Relaxed structures: R-3m Bi2Te3(0001) on R-3c NdAlO3(01-12)

5 cells of Bi2Te3(0001) on 3 of NdAlO3(01-12), with [10-10] along [2-201]; the film is strained by +2.3% and −1.6% in the plane and −0.4% along its normal. The learned potential PET-MAD placed the film on the substrate, for up to three pairs of terminations. DFT then relaxed up to 6 Å on each side of the interface, with the rest of the substrate held and the rest of the film rigid, and the same atoms of each slab alone.

The interface (30 Al, 30 Bi, 30 Nd, 90 O and 45 Te atoms), relaxed in r2SCAN+rVV10:
225
Lattice="5.2762 5.3164 0 -10.5525 5.3164 0 0 0 64" pbc="T T F"
O -0.13 0.335 6.973
O -5.407 5.652 6.973
O -0.13 5.652 6.973
Nd -0.13 2.441 7.241
Nd -5.406 7.758 7.241
Nd -0.13 7.758 7.241
O -6.733 3.905 8.748
O -1.456 3.905 8.748
O 3.82 3.905 8.748
O -4.117 3.875 8.757
O 1.159 3.875 8.757
Al -5.413 5.244 8.768
Al -0.136 5.244 8.768
Al 5.14 5.244 8.768
O -4.117 9.191 8.757
O -1.438 1.403 9.04
O 1.202 1.379 9.034
O -6.714 6.719 9.04
O -4.074 6.695 9.034
O -1.438 6.719 9.04
O 1.202 6.695 9.034
Al -2.77 2.703 9.11
Al 2.506 2.703 9.11
Al -2.77 8.02 9.11
Nd -8.063 5.363 10.73
Nd -2.787 5.363 10.73
Nd 2.489 5.363 10.73
Nd -0.144 2.658 10.847
O -5.392 5.121 10.778
O -0.116 5.121 10.778
Nd -5.42 7.974 10.847
Nd -0.144 7.974 10.847
O -5.392 10.437 10.778
O -2.757 2.876 10.891
O 2.519 2.876 10.891
O -2.757 8.192 10.891
O -1.536 1.217 12.557
O 1.109 1.426 12.569
O -6.812 6.533 12.557
O -1.536 6.533 12.557
O -4.167 6.743 12.569
O 1.109 6.743 12.569
Al -2.759 2.658 12.734
Al 2.517 2.658 12.734
Al -5.397 5.316 12.734
Al -0.121 5.316 12.734
Al 5.155 5.316 12.734
Al -2.759 7.975 12.734
O -6.59 3.862 12.911
O -1.314 3.862 12.911
O -3.952 4.113 12.911
O 1.324 4.113 12.911
O -6.59 9.178 12.911
O -3.952 9.429 12.911
O -0.101 0.251 14.606
O -2.739 2.408 14.606
Nd -0.101 2.658 14.606
Nd -8.015 5.316 14.606
Nd -2.739 5.316 14.606
Nd 2.537 5.316 14.606
O -5.377 5.567 14.606
O -0.101 5.567 14.606
O -8.015 7.724 14.606
O -2.739 7.724 14.606
Nd -5.377 7.975 14.606
Nd -0.101 7.975 14.606
O -4.164 3.862 16.302
O 1.112 3.862 16.302
O -6.802 4.113 16.302
O -1.526 4.113 16.302
O 3.75 4.113 16.302
O -4.164 9.178 16.302
Al -2.719 2.658 16.479
Al 2.558 2.658 16.479
Al -5.357 5.316 16.479
Al -0.081 5.316 16.479
Al 5.196 5.316 16.479
Al -2.719 7.975 16.479
O -1.273 1.454 16.655
O -9.188 6.52 16.655
O -3.912 6.52 16.655
O 1.365 6.52 16.655
O -6.55 6.771 16.655
O -1.273 6.771 16.655
Nd -0.06 2.658 18.351
O -2.699 2.909 18.351
O 2.578 2.909 18.351
O -5.337 5.066 18.351
O -0.06 5.066 18.351
Nd -7.975 5.316 18.351
Nd -2.699 5.316 18.351
Nd 2.578 5.316 18.351
Nd -5.337 7.975 18.351
Nd -0.06 7.975 18.351
O -2.699 8.225 18.351
O -5.337 10.382 18.351
O -1.486 1.204 20.047
O 1.152 1.454 20.047
O -6.762 6.52 20.047
O -1.486 6.52 20.047
O -4.124 6.771 20.047
O 1.152 6.771 20.047
Al -2.683 2.657 20.212
Al 2.598 2.662 20.192
Al -5.31 5.316 20.239
Al -0.043 5.325 20.245
Al 5.241 5.317 20.231
Al -2.666 7.967 20.207
O -6.498 3.861 20.411
O -1.239 3.87 20.436
O -3.861 4.127 20.433
O 1.401 4.131 20.415
O -6.509 9.185 20.385
O -3.853 9.432 20.427
O -7.956 7.743 22.01
O -2.634 7.672 22.042
O -0.042 0.231 22.11
O -2.729 2.383 22.063
Nd -5.275 2.663 22.1
Nd 0.007 2.658 22.091
O -5.314 5.564 22.149
Nd -5.258 7.966 22.056
Nd -7.9 5.309 22.178
Nd -2.621 5.27 22.215
Nd 2.64 5.289 22.167
O -0.023 5.571 22.197
Al -2.67 2.622 23.834
O -3.997 3.941 23.839
O -6.636 3.963 23.812
O 3.932 3.968 23.784
Al -2.634 7.932 23.799
Al -7.914 7.971 23.763
O -3.982 9.23 23.761
O -1.346 3.932 23.86
O 1.29 3.909 23.861
O 1.355 1.367 24.039
Al -5.279 10.618 23.999
O -1.297 1.423 24.054
Al -5.295 5.444 24.088
O -6.564 6.83 24.101
Al -0.006 5.333 24.178
O -3.955 6.756 24.151
O 1.311 6.744 24.34
O -1.288 6.769 24.263
Nd 0.045 2.398 25.592
Nd -5.332 2.982 25.634
Nd -5.271 8.16 25.595
O -5.255 10.446 25.813
O -5.373 5.176 25.868
O -0.028 4.739 26.002
Te 0.145 5.65 27.808
Te -7.358 7.861 28.227
Te -2.914 8.83 28.157
Te -3.941 4.643 28.297
Te -1.097 1.534 28.496
Bi -6.434 5.44 29.857
Bi -2.015 6.496 29.88
Bi -3.618 2.232 30.041
Bi 0.735 3.399 30.037
Bi -5.461 9.645 29.992
Te -8.963 6.201 31.879
Te -4.752 7.246 31.934
Te -1.526 4.085 32.042
Te 2.743 5.079 32.008
Te -5.842 3.088 32.056
Bi -0.818 1.647 34.024
Bi -3.983 4.837 34.024
Bi 0.238 5.901 34.024
Bi -7.149 8.027 34.024
Bi -2.928 9.091 34.024
Te -3.267 2.374 35.737
Te 0.954 3.437 35.737
Te -6.433 5.564 35.737
Te -2.212 6.627 35.737
Te -5.378 9.817 35.737
Te -5.774 3.018 38.742
Te -1.553 4.081 38.742
Te 2.668 5.144 38.742
Te -8.94 6.208 38.742
Te -4.719 7.271 38.742
Bi -0.832 1.623 40.45
Bi -3.997 4.812 40.45
Bi 0.224 5.876 40.45
Bi -7.163 8.002 40.45
Bi -2.942 9.066 40.45
Te -3.286 2.341 42.481
Te 0.935 3.405 42.481
Te -6.452 5.531 42.481
Te -2.231 6.595 42.481
Te -5.397 9.784 42.481
Bi -5.742 3.065 44.513
Bi -1.521 4.128 44.513
Bi 2.7 5.192 44.513
Bi -8.908 6.255 44.513
Bi -4.687 7.318 44.513
Te -0.805 1.665 46.225
Te -3.971 4.855 46.225
Te 0.25 5.918 46.225
Te -7.136 8.045 46.225
Te -2.916 9.108 46.225
Te -3.312 2.309 49.23
Te 0.909 3.372 49.23
Te -6.478 5.499 49.23
Te -2.257 6.562 49.23
Te -5.423 9.752 49.23
Bi -5.756 3.04 50.939
Bi -1.535 4.104 50.939
Bi 2.686 5.167 50.939
Bi -8.922 6.23 50.939
Bi -4.701 7.293 50.939
Te -0.806 1.662 52.967
Te -3.971 4.852 52.967
Te 0.25 5.915 52.967
Te -7.137 8.041 52.967
Te -2.916 9.105 52.967
Bi -3.243 2.407 55.026
Bi 0.978 3.47 55.026
Bi -6.409 5.597 55.026
Bi -2.188 6.66 55.026
Bi -5.353 9.85 55.026
Te -5.686 3.145 56.726
Te -1.465 4.208 56.726
Te 2.756 5.271 56.726
Te -8.852 6.335 56.726
Te -4.63 7.398 56.726

The strained slab of R-3m Bi2Te3(0001) alone (30 Bi and 45 Te atoms), relaxed in r2SCAN+rVV10:
75
Lattice="5.2762 5.3164 0 -10.5525 5.3164 0 0 0 43.2" pbc="T T F"
Te -0.927 1.431 7.372
Te -4.093 4.621 7.372
Te 0.129 5.684 7.373
Te -7.259 7.81 7.372
Te -3.038 8.873 7.371
Bi -3.366 2.172 9.067
Bi 0.854 3.236 9.067
Bi -6.533 5.362 9.067
Bi -2.311 6.426 9.067
Bi -5.478 9.615 9.066
Te -1.582 3.98 11.105
Te 2.639 5.043 11.105
Te -8.969 6.107 11.105
Te -4.748 7.17 11.105
Te -0.527 8.233 11.105
Bi -0.845 1.548 13.141
Bi -4.011 4.738 13.141
Bi 0.21 5.801 13.141
Bi -7.177 7.928 13.141
Bi -2.956 8.991 13.141
Te -3.295 2.275 14.853
Te 0.926 3.338 14.853
Te -6.461 5.465 14.853
Te -2.24 6.528 14.853
Te -5.406 9.718 14.853
Te -1.581 3.982 17.858
Te 2.64 5.045 17.858
Te -8.968 6.108 17.858
Te -4.747 7.171 17.858
Te -0.526 8.235 17.858
Bi -0.859 1.523 19.567
Bi -4.025 4.713 19.567
Bi 0.196 5.776 19.567
Bi -7.191 7.903 19.567
Bi -2.97 8.966 19.567
Te -3.314 2.242 21.598
Te 0.907 3.305 21.598
Te -6.48 5.432 21.598
Te -2.259 6.495 21.598
Te -5.425 9.685 21.598
Bi -5.77 2.966 23.629
Bi -1.549 4.029 23.629
Bi 2.672 5.092 23.629
Bi -8.936 6.156 23.629
Bi -4.715 7.219 23.629
Te -0.833 1.566 25.342
Te -3.999 4.756 25.342
Te 0.222 5.819 25.342
Te -7.164 7.946 25.342
Te -2.943 9.009 25.342
Te -3.34 2.209 28.347
Te 0.881 3.273 28.347
Te -6.506 5.399 28.347
Te -2.285 6.463 28.347
Te -5.45 9.652 28.347
Bi -5.784 2.941 30.056
Bi -1.563 4.004 30.056
Bi 2.658 5.067 30.056
Bi -8.95 6.131 30.056
Bi -4.729 7.194 30.056
Te -0.834 1.562 32.083
Te -3.999 4.752 32.083
Te 0.222 5.815 32.083
Te -7.165 7.942 32.083
Te -2.944 9.005 32.083
Bi -3.271 2.307 34.143
Bi 0.95 3.37 34.143
Bi -6.436 5.497 34.143
Bi -2.215 6.56 34.143
Bi -5.381 9.75 34.143
Te -5.714 3.045 35.843
Te -1.493 4.108 35.843
Te 2.728 5.172 35.843
Te -8.879 6.235 35.843
Te -4.658 7.298 35.843
